Relaxed crystal structures

Na12Co4(TeO4)(CO3)4(PO4)3 (P1), relaxed in r2SCAN+U:
{"group": "P1", "cell": {"a": 8.461, "b": 8.434, "c": 8.94, "alpha": 90.91, "beta": 90.87, "gamma": 103.86}, "sites": [["Na", "1a", 0.9912, 0.2416, 0.0814], ["Na", "1a", 0.4835, 0.7195, 0.0873], ["Na", "1a", 0.0071, 0.7437, 0.9221], ["Na", "1a", 0.4927, 0.2533, 0.9202], ["Na", "1a", 0.8559, 0.3477, 0.7525], ["Na", "1a", 0.3655, 0.8785, 0.7401], ["Na", "1a", 0.1282, 0.6367, 0.2567], ["Na", "1a", 0.6143, 0.1083, 0.2687], ["Na", "1a", 0.3752, 0.3685, 0.2563], ["Na", "1a", 0.8687, 0.8735, 0.2713], ["Na", "1a", 0.6364, 0.6168, 0.7351], ["Na", "1a", 0.1043, 0.0984, 0.7508], ["Co", "1a", 0.2789, 0.5289, 0.6424], ["Co", "1a", 0.7336, -0.012, 0.66], ["Co", "1a", 0.7182, 0.4804, 0.3542], ["Co", "1a", 0.2256, 0.9784, 0.3629], ["C", "1a", 0.2295, 0.4789, 0.936], ["C", "1a", 0.7236, 0.9721, 0.9504], ["C", "1a", 0.7514, 0.5128, 0.0635], ["C", "1a", 0.2579, 0.0017, 0.0662], ["Te", "1a", 0.0205, 0.2865, 0.4369], ["P", "1a", 0.5201, 0.7718, 0.4213], ["P", "1a", 0.9748, 0.714, 0.5886], ["P", "1a", 0.4689, 0.2253, 0.5888], ["O", "1a", 0.919, 0.1522, 0.5945], ["O", "1a", 0.4658, 0.7173, 0.5799], ["O", "1a", 0.0377, 0.7924, 0.4399], ["O", "1a", 0.5412, 0.2835, 0.4369], ["O", "1a", 0.1288, 0.3707, 0.8563], ["O", "1a", 0.6287, 0.8695, 0.8592], ["O", "1a", 0.8535, 0.6124, 0.1501], ["O", "1a", 0.3653, 0.1059, 0.1429], ["O", "1a", 0.2158, 0.464, 0.4259], ["O", "1a", 0.6708, 0.9166, 0.4417], ["O", "1a", 0.8413, 0.5541, 0.5538], ["O", "1a", 0.3109, 0.0878, 0.5629], ["O", "1a", 0.2242, 0.4782, 0.08], ["O", "1a", 0.7104, 0.9555, 0.0915], ["O", "1a", 0.7712, 0.5116, 0.9216], ["O", "1a", 0.2549, 0.0057, 0.9226], ["O", "1a", 0.3381, 0.5899, 0.8716], ["O", "1a", 0.8304, 0.0897, 0.8933], ["O", "1a", 0.6283, 0.4133, 0.1219], ["O", "1a", 0.1512, 0.8918, 0.1342], ["O", "1a", 0.0838, 0.1362, 0.3091], ["O", "1a", 0.5671, 0.6348, 0.3285], ["O", "1a", 0.9011, 0.8273, 0.6891], ["O", "1a", 0.4303, 0.3672, 0.6811], ["O", "1a", 0.1138, 0.6721, 0.6826], ["O", "1a", 0.5863, 0.1553, 0.6887], ["O", "1a", 0.8644, 0.3214, 0.2983], ["O", "1a", 0.3868, 0.8263, 0.3301]]}

Na12Co4GeO4(CO3)4(PO4)3 (P1), relaxed in r2SCAN+U:
{"group": "P1", "cell": {"a": 8.388, "b": 8.38, "c": 8.91, "alpha": 90.31, "beta": 90.36, "gamma": 104.79}, "sites": [["Na", "1a", 0.9912, 0.2416, 0.0814], ["Na", "1a", 0.4887, 0.735, 0.0886], ["Na", "1a", 0.0036, 0.7564, 0.9192], ["Na", "1a", 0.5077, 0.2544, 0.9194], ["Na", "1a", 0.8624, 0.3665, 0.7388], ["Na", "1a", 0.3724, 0.8813, 0.7359], ["Na", "1a", 0.1156, 0.6199, 0.2583], ["Na", "1a", 0.6265, 0.1213, 0.2669], ["Na", "1a", 0.3708, 0.3645, 0.2584], ["Na", "1a", 0.8715, 0.8755, 0.2677], ["Na", "1a", 0.6337, 0.624, 0.7344], ["Na", "1a", 0.1171, 0.1118, 0.738], ["Co", "1a", 0.2637, 0.5134, 0.6407], ["Co", "1a", 0.7566, 0.0106, 0.6551], ["Co", "1a", 0.7304, 0.4792, 0.355], ["Co", "1a", 0.2299, 0.979, 0.3542], ["C", "1a", 0.2406, 0.4898, 0.9273], ["C", "1a", 0.734, 0.9844, 0.9438], ["C", "1a", 0.7517, 0.5157, 0.0594], ["C", "1a", 0.2663, 0.0012, 0.0591], ["Ge", "1a", 0.0169, 0.2654, 0.4135], ["P", "1a", 0.517, 0.7665, 0.4205], ["P", "1a", 0.9763, 0.7204, 0.5864], ["P", "1a", 0.4699, 0.2255, 0.5862], ["O", "1a", 0.9413, 0.1911, 0.5844], ["O", "1a", 0.4514, 0.7016, 0.5768], ["O", "1a", 0.0409, 0.7901, 0.4335], ["O", "1a", 0.5411, 0.2897, 0.4338], ["O", "1a", 0.1405, 0.3895, 0.8376], ["O", "1a", 0.6357, 0.88, 0.8561], ["O", "1a", 0.8536, 0.6262, 0.1373], ["O", "1a", 0.3771, 0.1025, 0.1373], ["O", "1a", 0.191, 0.4398, 0.4566], ["O", "1a", 0.6662, 0.9165, 0.4473], ["O", "1a", 0.8299, 0.567, 0.5601], ["O", "1a", 0.3168, 0.0793, 0.5598], ["O", "1a", 0.2293, 0.4781, 0.0694], ["O", "1a", 0.7227, 0.9714, 0.0864], ["O", "1a", 0.7644, 0.5109, 0.9158], ["O", "1a", 0.2615, 0.0148, 0.9155], ["O", "1a", 0.3534, 0.6032, 0.8644], ["O", "1a", 0.8436, 0.1019, 0.8823], ["O", "1a", 0.6359, 0.4089, 0.126], ["O", "1a", 0.1593, 0.8852, 0.1251], ["O", "1a", 0.0943, 0.1362, 0.2968], ["O", "1a", 0.5698, 0.6334, 0.3281], ["O", "1a", 0.9171, 0.8456, 0.685], ["O", "1a", 0.421, 0.3625, 0.6801], ["O", "1a", 0.1128, 0.6704, 0.6804], ["O", "1a", 0.5942, 0.1654, 0.6859], ["O", "1a", 0.8874, 0.3433, 0.2976], ["O", "1a", 0.3842, 0.8186, 0.327]]}

Na12Co4TaO4(CO3)4(PO4)3 (P1), relaxed in r2SCAN+U:
{"group": "P1", "cell": {"a": 8.457, "b": 8.432, "c": 8.955, "alpha": 90.31, "beta": 90.58, "gamma": 104.82}, "sites": [["Na", "1a", 0.9912, 0.2416, 0.0814], ["Na", "1a", 0.4846, 0.7288, 0.098], ["Na", "1a", 0.0135, 0.747, 0.9271], ["Na", "1a", 0.5005, 0.2621, 0.9262], ["Na", "1a", 0.865, 0.3642, 0.7561], ["Na", "1a", 0.3729, 0.8831, 0.7463], ["Na", "1a", 0.1273, 0.6293, 0.2684], ["Na", "1a", 0.6189, 0.1166, 0.2739], ["Na", "1a", 0.3804, 0.3749, 0.2684], ["Na", "1a", 0.8692, 0.8671, 0.2748], ["Na", "1a", 0.6381, 0.6225, 0.7433], ["Na", "1a", 0.117, 0.1113, 0.7552], ["Co", "1a", 0.277, 0.5287, 0.6556], ["Co", "1a", 0.7497, 0.0048, 0.6695], ["Co", "1a", 0.7252, 0.4859, 0.3628], ["Co", "1a", 0.2378, 0.9737, 0.3625], ["C", "1a", 0.2355, 0.4839, 0.9479], ["C", "1a", 0.7281, 0.9783, 0.9558], ["C", "1a", 0.7532, 0.518, 0.0694], ["C", "1a", 0.2699, 0.0013, 0.0694], ["Ta", "1a", 0.0206, 0.2679, 0.4232], ["P", "1a", 0.5305, 0.7783, 0.4313], ["P", "1a", 0.979, 0.72, 0.5954], ["P", "1a", 0.4705, 0.2281, 0.5942], ["O", "1a", 0.9384, 0.1846, 0.6035], ["O", "1a", 0.4683, 0.7172, 0.5866], ["O", "1a", 0.0436, 0.7932, 0.4442], ["O", "1a", 0.5455, 0.2899, 0.4431], ["O", "1a", 0.1337, 0.3775, 0.8668], ["O", "1a", 0.6329, 0.8733, 0.8675], ["O", "1a", 0.8599, 0.6193, 0.1506], ["O", "1a", 0.371, 0.1086, 0.1501], ["O", "1a", 0.1989, 0.447, 0.4489], ["O", "1a", 0.6804, 0.9269, 0.4537], ["O", "1a", 0.8407, 0.5609, 0.5645], ["O", "1a", 0.3105, 0.0912, 0.5638], ["O", "1a", 0.2293, 0.4785, 0.0915], ["O", "1a", 0.7173, 0.9648, 0.0974], ["O", "1a", 0.77, 0.5127, 0.9271], ["O", "1a", 0.2657, 0.0167, 0.9268], ["O", "1a", 0.345, 0.5971, 0.8833], ["O", "1a", 0.8344, 0.0973, 0.8948], ["O", "1a", 0.6289, 0.421, 0.1319], ["O", "1a", 0.1717, 0.878, 0.1325], ["O", "1a", 0.083, 0.117, 0.303], ["O", "1a", 0.5807, 0.6452, 0.3378], ["O", "1a", 0.911, 0.8388, 0.6929], ["O", "1a", 0.4308, 0.367, 0.688], ["O", "1a", 0.1155, 0.6757, 0.6905], ["O", "1a", 0.5865, 0.1561, 0.6929], ["O", "1a", 0.8686, 0.3312, 0.3047], ["O", "1a", 0.399, 0.831, 0.3372]]}

Na2SO4 (Fddd), no spin, relaxed in r2SCAN+U:
{"group": "Fddd", "origin": 2, "cell": {"a": 5.855, "b": 12.268, "c": 9.732}, "sites": [["S", "8a", 0.125, 0.125, 0.125], ["Na", "16g", 0.125, 0.125, 0.4401], ["O", "32h", 0.9787, 0.0567, 0.215]]}

Na12Co4(CO3)4(PO4)3(SeO4) (P1), relaxed in r2SCAN+U:
{"group": "P1", "cell": {"a": 8.399, "b": 8.348, "c": 8.983, "alpha": 90.34, "beta": 90.25, "gamma": 105.18}, "sites": [["Na", "1a", 0.9912, 0.2416, 0.0814], ["Na", "1a", 0.4792, 0.73, 0.0929], ["Na", "1a", 0.0046, 0.7497, 0.9235], ["Na", "1a", 0.505, 0.2455, 0.9224], ["Na", "1a", 0.8672, 0.3825, 0.7553], ["Na", "1a", 0.3665, 0.8678, 0.7376], ["Na", "1a", 0.1241, 0.6082, 0.2724], ["Na", "1a", 0.6226, 0.106, 0.2712], ["Na", "1a", 0.3712, 0.3544, 0.2618], ["Na", "1a", 0.8699, 0.8575, 0.2661], ["Na", "1a", 0.6187, 0.6129, 0.7461], ["Na", "1a", 0.1185, 0.1163, 0.7486], ["Co", "1a", 0.2582, 0.5087, 0.6517], ["Co", "1a", 0.7521, 0.0085, 0.6641], ["Co", "1a", 0.7254, 0.4722, 0.3665], ["Co", "1a", 0.2348, 0.966, 0.3529], ["C", "1a", 0.2375, 0.4845, 0.9433], ["C", "1a", 0.7299, 0.9755, 0.9492], ["C", "1a", 0.7539, 0.5, 0.0751], ["C", "1a", 0.2677, -0.0151, 0.059], ["Se", "1a", 0.0183, 0.2318, 0.4229], ["P", "1a", 0.5249, 0.7614, 0.425], ["P", "1a", 0.9713, 0.7195, 0.5913], ["P", "1a", 0.463, 0.2132, 0.5907], ["O", "1a", 0.932, 0.2082, 0.604], ["O", "1a", 0.4549, 0.6926, 0.5761], ["O", "1a", 0.0392, 0.7851, 0.4384], ["O", "1a", 0.5402, 0.2783, 0.4407], ["O", "1a", 0.1299, 0.3775, 0.8658], ["O", "1a", 0.633, 0.8702, 0.8615], ["O", "1a", 0.8651, 0.5981, 0.156], ["O", "1a", 0.3848, 0.0861, 0.1306], ["O", "1a", 0.1761, 0.4069, 0.4487], ["O", "1a", 0.6747, 0.9127, 0.4526], ["O", "1a", 0.8208, 0.5673, 0.5662], ["O", "1a", 0.3073, 0.0689, 0.5583], ["O", "1a", 0.2379, 0.4791, 0.086], ["O", "1a", 0.7247, 0.9562, 0.0904], ["O", "1a", 0.7566, 0.5115, 0.9325], ["O", "1a", 0.2518, -0.0012, 0.9176], ["O", "1a", 0.3456, 0.5974, 0.874], ["O", "1a", 0.8326, 0.1008, 0.8893], ["O", "1a", 0.64, 0.3887, 0.1397], ["O", "1a", 0.165, 0.8676, 0.1295], ["O", "1a", 0.1119, 0.1322, 0.2738], ["O", "1a", 0.5792, 0.6314, 0.3282], ["O", "1a", 0.9177, 0.8506, 0.6867], ["O", "1a", 0.4145, 0.3482, 0.6851], ["O", "1a", 0.1012, 0.6623, 0.6856], ["O", "1a", 0.582, 0.1468, 0.6902], ["O", "1a", 0.8849, 0.3065, 0.318], ["O", "1a", 0.393, 0.8143, 0.3315]]}

Na12Co4NbO4(CO3)4(PO4)3 (P1), relaxed in r2SCAN+U:
{"group": "P1", "cell": {"a": 8.456, "b": 8.431, "c": 8.953, "alpha": 90.3, "beta": 90.57, "gamma": 104.83}, "sites": [["Na", "1a", 0.9912, 0.2416, 0.0814], ["Na", "1a", 0.4845, 0.729, 0.0977], ["Na", "1a", 0.0132, 0.7474, 0.9268], ["Na", "1a", 0.5006, 0.262, 0.9259], ["Na", "1a", 0.8652, 0.3648, 0.7555], ["Na", "1a", 0.3728, 0.8829, 0.746], ["Na", "1a", 0.1267, 0.6289, 0.2681], ["Na", "1a", 0.6188, 0.1166, 0.2737], ["Na", "1a", 0.3799, 0.3745, 0.2682], ["Na", "1a", 0.869, 0.8673, 0.2746], ["Na", "1a", 0.6376, 0.6225, 0.7431], ["Na", "1a", 0.1176, 0.1119, 0.7545], ["Co", "1a", 0.2766, 0.5285, 0.6553], ["Co", "1a", 0.75, 0.005, 0.6692], ["Co", "1a", 0.7251, 0.4859, 0.3625], ["Co", "1a", 0.2376, 0.9737, 0.3623], ["C", "1a", 0.2354, 0.4841, 0.9475], ["C", "1a", 0.7282, 0.9785, 0.9554], ["C", "1a", 0.753, 0.5181, 0.069], ["C", "1a", 0.2697, 0.0013, 0.0691], ["Nb", "1a", 0.0205, 0.2681, 0.4227], ["P", "1a", 0.5303, 0.7782, 0.431], ["P", "1a", 0.9787, 0.7202, 0.5951], ["P", "1a", 0.4706, 0.228, 0.594], ["O", "1a", 0.9386, 0.1849, 0.6028], ["O", "1a", 0.468, 0.717, 0.5862], ["O", "1a", 0.0433, 0.7932, 0.4438], ["O", "1a", 0.5454, 0.2899, 0.4428], ["O", "1a", 0.1336, 0.3776, 0.8664], ["O", "1a", 0.6328, 0.8735, 0.8673], ["O", "1a", 0.8598, 0.6195, 0.1501], ["O", "1a", 0.371, 0.1086, 0.1497], ["O", "1a", 0.1988, 0.4471, 0.4488], ["O", "1a", 0.6802, 0.9269, 0.4535], ["O", "1a", 0.8401, 0.5612, 0.5643], ["O", "1a", 0.3109, 0.0906, 0.5636], ["O", "1a", 0.2292, 0.4787, 0.0911], ["O", "1a", 0.7175, 0.9653, 0.0971], ["O", "1a", 0.7697, 0.5127, 0.9267], ["O", "1a", 0.2655, 0.0166, 0.9264], ["O", "1a", 0.345, 0.5972, 0.8829], ["O", "1a", 0.8348, 0.0972, 0.8943], ["O", "1a", 0.6289, 0.4208, 0.1318], ["O", "1a", 0.1714, 0.8782, 0.1324], ["O", "1a", 0.0833, 0.1175, 0.3027], ["O", "1a", 0.5806, 0.6452, 0.3374], ["O", "1a", 0.9109, 0.8391, 0.6925], ["O", "1a", 0.4304, 0.3667, 0.6878], ["O", "1a", 0.115, 0.6755, 0.6903], ["O", "1a", 0.587, 0.1564, 0.6927], ["O", "1a", 0.8689, 0.3317, 0.3041], ["O", "1a", 0.3988, 0.8309, 0.3368]]}

Na12Co4(CO3)4(PO4)3(SO4) (Cm), relaxed in r2SCAN+U:
{"group": "Cm", "cell": {"a": 10.21, "b": 13.401, "c": 8.877, "beta": 90.39}, "sites": [["Na", "2a", 0, 0, 0], ["Na", "2a", 0.4967, 0, 0.9938], ["Na", "4b", 0.0032, 0.3766, 0.3378], ["Na", "4b", 0.233, 0.249, 0.1572], ["Na", "4b", 0.2359, 0.3756, 0.8105], ["Na", "4b", 0.2438, 0.1253, 0.8126], ["Na", "4b", 0.4776, 0.3743, 0.3404], ["Co", "2a", 0.2318, 0, 0.4263], ["Co", "2a", 0.7282, 0, 0.4232], ["Co", "4b", 0.0064, 0.2585, 0.7166], ["C", "2a", 0.2512, 0, 0.1386], ["C", "2a", 0.7537, 0, 0.1272], ["C", "4b", 0.4817, 0.252, 0.0088], ["P", "2a", 0.4619, 0, 0.6634], ["P", "4b", 0.2619, 0.2464, 0.4877], ["S", "2a", 0.9715, 0, 0.6665], ["O", "2a", 0.033, 0, 0.5163], ["O", "2a", 0.1403, 0, 0.2077], ["O", "2a", 0.2545, 0, 0.994], ["O", "2a", 0.311, 0, 0.6391], ["O", "2a", 0.3571, 0, 0.2181], ["O", "2a", 0.53, 0, 0.5124], ["O", "2a", 0.6409, 0, 0.19], ["O", "2a", 0.7629, 0, 0.9821], ["O", "2a", 0.8275, 0, 0.6483], ["O", "2a", 0.8586, 0, 0.2087], ["O", "4b", 0.013, 0.0891, 0.7548], ["O", "4b", 0.0948, 0.2498, 0.9442], ["O", "4b", 0.1935, 0.2488, 0.642], ["O", "4b", 0.2254, 0.1517, 0.3972], ["O", "4b", 0.2263, 0.3355, 0.3878], ["O", "4b", 0.3789, 0.2554, 0.9232], ["O", "4b", 0.4124, 0.2475, 0.5178], ["O", "4b", 0.4724, 0.2504, 0.1524], ["O", "4b", 0.4992, 0.0916, 0.7626]]}

Na12Co4SiO4(CO3)4(PO4)3 (P1), relaxed in r2SCAN+U:
{"group": "P1", "cell": {"a": 8.361, "b": 8.353, "c": 8.877, "alpha": 90.33, "beta": 90.36, "gamma": 104.62}, "sites": [["Na", "1a", 0.9912, 0.2416, 0.0814], ["Na", "1a", 0.4923, 0.7389, 0.0803], ["Na", "1a", 0.0038, 0.7592, 0.9139], ["Na", "1a", 0.5105, 0.2546, 0.9141], ["Na", "1a", 0.8664, 0.3683, 0.7294], ["Na", "1a", 0.3742, 0.8809, 0.7302], ["Na", "1a", 0.1176, 0.6199, 0.2547], ["Na", "1a", 0.6299, 0.1235, 0.2622], ["Na", "1a", 0.3706, 0.3667, 0.2548], ["Na", "1a", 0.874, 0.8792, 0.2631], ["Na", "1a", 0.6333, 0.6256, 0.7288], ["Na", "1a", 0.1192, 0.1155, 0.7291], ["Co", "1a", 0.2629, 0.5126, 0.6341], ["Co", "1a", 0.7615, 0.0152, 0.6457], ["Co", "1a", 0.7355, 0.479, 0.3497], ["Co", "1a", 0.2297, 0.9843, 0.3492], ["C", "1a", 0.2412, 0.4905, 0.9218], ["C", "1a", 0.7382, 0.9886, 0.9365], ["C", "1a", 0.7566, 0.5137, 0.0545], ["C", "1a", 0.2644, 0.0061, 0.0543], ["Si", "1a", 0.0204, 0.2691, 0.4099], ["P", "1a", 0.5162, 0.7657, 0.412], ["P", "1a", 0.9776, 0.7235, 0.5809], ["P", "1a", 0.4733, 0.2269, 0.5807], ["O", "1a", 0.9449, 0.1936, 0.5667], ["O", "1a", 0.4496, 0.6997, 0.5683], ["O", "1a", 0.043, 0.7921, 0.4274], ["O", "1a", 0.5429, 0.2919, 0.4276], ["O", "1a", 0.1413, 0.3902, 0.8315], ["O", "1a", 0.6389, 0.8836, 0.8495], ["O", "1a", 0.8576, 0.6244, 0.1338], ["O", "1a", 0.3753, 0.1065, 0.1339], ["O", "1a", 0.1818, 0.4307, 0.4537], ["O", "1a", 0.6654, 0.9157, 0.44], ["O", "1a", 0.8291, 0.5719, 0.5552], ["O", "1a", 0.322, 0.0783, 0.5551], ["O", "1a", 0.2294, 0.4783, 0.0643], ["O", "1a", 0.7276, 0.9764, 0.08], ["O", "1a", 0.7666, 0.5132, 0.9101], ["O", "1a", 0.2641, 0.0169, 0.9099], ["O", "1a", 0.3544, 0.6042, 0.8591], ["O", "1a", 0.8482, 0.1057, 0.8747], ["O", "1a", 0.6445, 0.4027, 0.1213], ["O", "1a", 0.153, 0.8939, 0.1206], ["O", "1a", 0.0942, 0.1467, 0.3039], ["O", "1a", 0.5698, 0.6325, 0.3189], ["O", "1a", 0.9207, 0.8512, 0.6793], ["O", "1a", 0.4217, 0.3629, 0.6749], ["O", "1a", 0.1132, 0.6712, 0.6753], ["O", "1a", 0.6003, 0.1696, 0.6801], ["O", "1a", 0.8974, 0.343, 0.3046], ["O", "1a", 0.3832, 0.8186, 0.318]]}

Na12Co4NbO4(CO3)4(PO4)3 (P1), relaxed in HSE06:
{"group": "P1", "cell": {"a": 8.52, "b": 8.511, "c": 8.931, "alpha": 90.71, "beta": 90.75, "gamma": 104.54}, "sites": [["Na", "1a", 0.9912, 0.2416, 0.0814], ["Na", "1a", 0.4823, 0.7268, 0.0988], ["Na", "1a", 0.0127, 0.747, 0.9278], ["Na", "1a", 0.5011, 0.2609, 0.9268], ["Na", "1a", 0.8644, 0.3655, 0.755], ["Na", "1a", 0.3722, 0.884, 0.7425], ["Na", "1a", 0.1303, 0.63, 0.2717], ["Na", "1a", 0.6165, 0.1119, 0.2786], ["Na", "1a", 0.3804, 0.3765, 0.2712], ["Na", "1a", 0.8633, 0.8642, 0.2795], ["Na", "1a", 0.6392, 0.6222, 0.7423], ["Na", "1a", 0.1225, 0.1125, 0.7529], ["Co", "1a", 0.2756, 0.5271, 0.6575], ["Co", "1a", 0.7509, 0.0063, 0.6712], ["Co", "1a", 0.7255, 0.4851, 0.3619], ["Co", "1a", 0.2334, 0.975, 0.3607], ["C", "1a", 0.2331, 0.481, 0.9496], ["C", "1a", 0.7249, 0.9754, 0.9558], ["C", "1a", 0.7548, 0.5186, 0.0708], ["C", "1a", 0.2715, 0.0027, 0.0699], ["Nb", "1a", 0.0176, 0.2655, 0.4243], ["P", "1a", 0.5256, 0.7736, 0.4338], ["P", "1a", 0.9813, 0.7211, 0.5955], ["P", "1a", 0.4737, 0.2296, 0.594], ["O", "1a", 0.9379, 0.1816, 0.603], ["O", "1a", 0.4641, 0.7103, 0.5877], ["O", "1a", 0.0464, 0.7949, 0.4456], ["O", "1a", 0.5475, 0.2941, 0.4442], ["O", "1a", 0.1321, 0.3772, 0.8677], ["O", "1a", 0.6326, 0.8753, 0.8633], ["O", "1a", 0.8589, 0.615, 0.1566], ["O", "1a", 0.3704, 0.1056, 0.1545], ["O", "1a", 0.1925, 0.4412, 0.4529], ["O", "1a", 0.6719, 0.9217, 0.4592], ["O", "1a", 0.8444, 0.5649, 0.5621], ["O", "1a", 0.3199, 0.0899, 0.5615], ["O", "1a", 0.227, 0.4755, 0.0928], ["O", "1a", 0.7112, 0.9577, 0.0964], ["O", "1a", 0.7743, 0.518, 0.9292], ["O", "1a", 0.2709, 0.0205, 0.9281], ["O", "1a", 0.3416, 0.5914, 0.8862], ["O", "1a", 0.8311, 0.0936, 0.8995], ["O", "1a", 0.631, 0.4223, 0.1292], ["O", "1a", 0.1726, 0.8813, 0.1296], ["O", "1a", 0.0807, 0.1158, 0.3055], ["O", "1a", 0.5797, 0.6442, 0.3395], ["O", "1a", 0.9139, 0.8391, 0.6929], ["O", "1a", 0.4281, 0.3638, 0.6887], ["O", "1a", 0.1159, 0.6758, 0.6907], ["O", "1a", 0.5924, 0.1629, 0.6924], ["O", "1a", 0.8656, 0.3257, 0.3075], ["O", "1a", 0.3939, 0.8244, 0.3405]]}
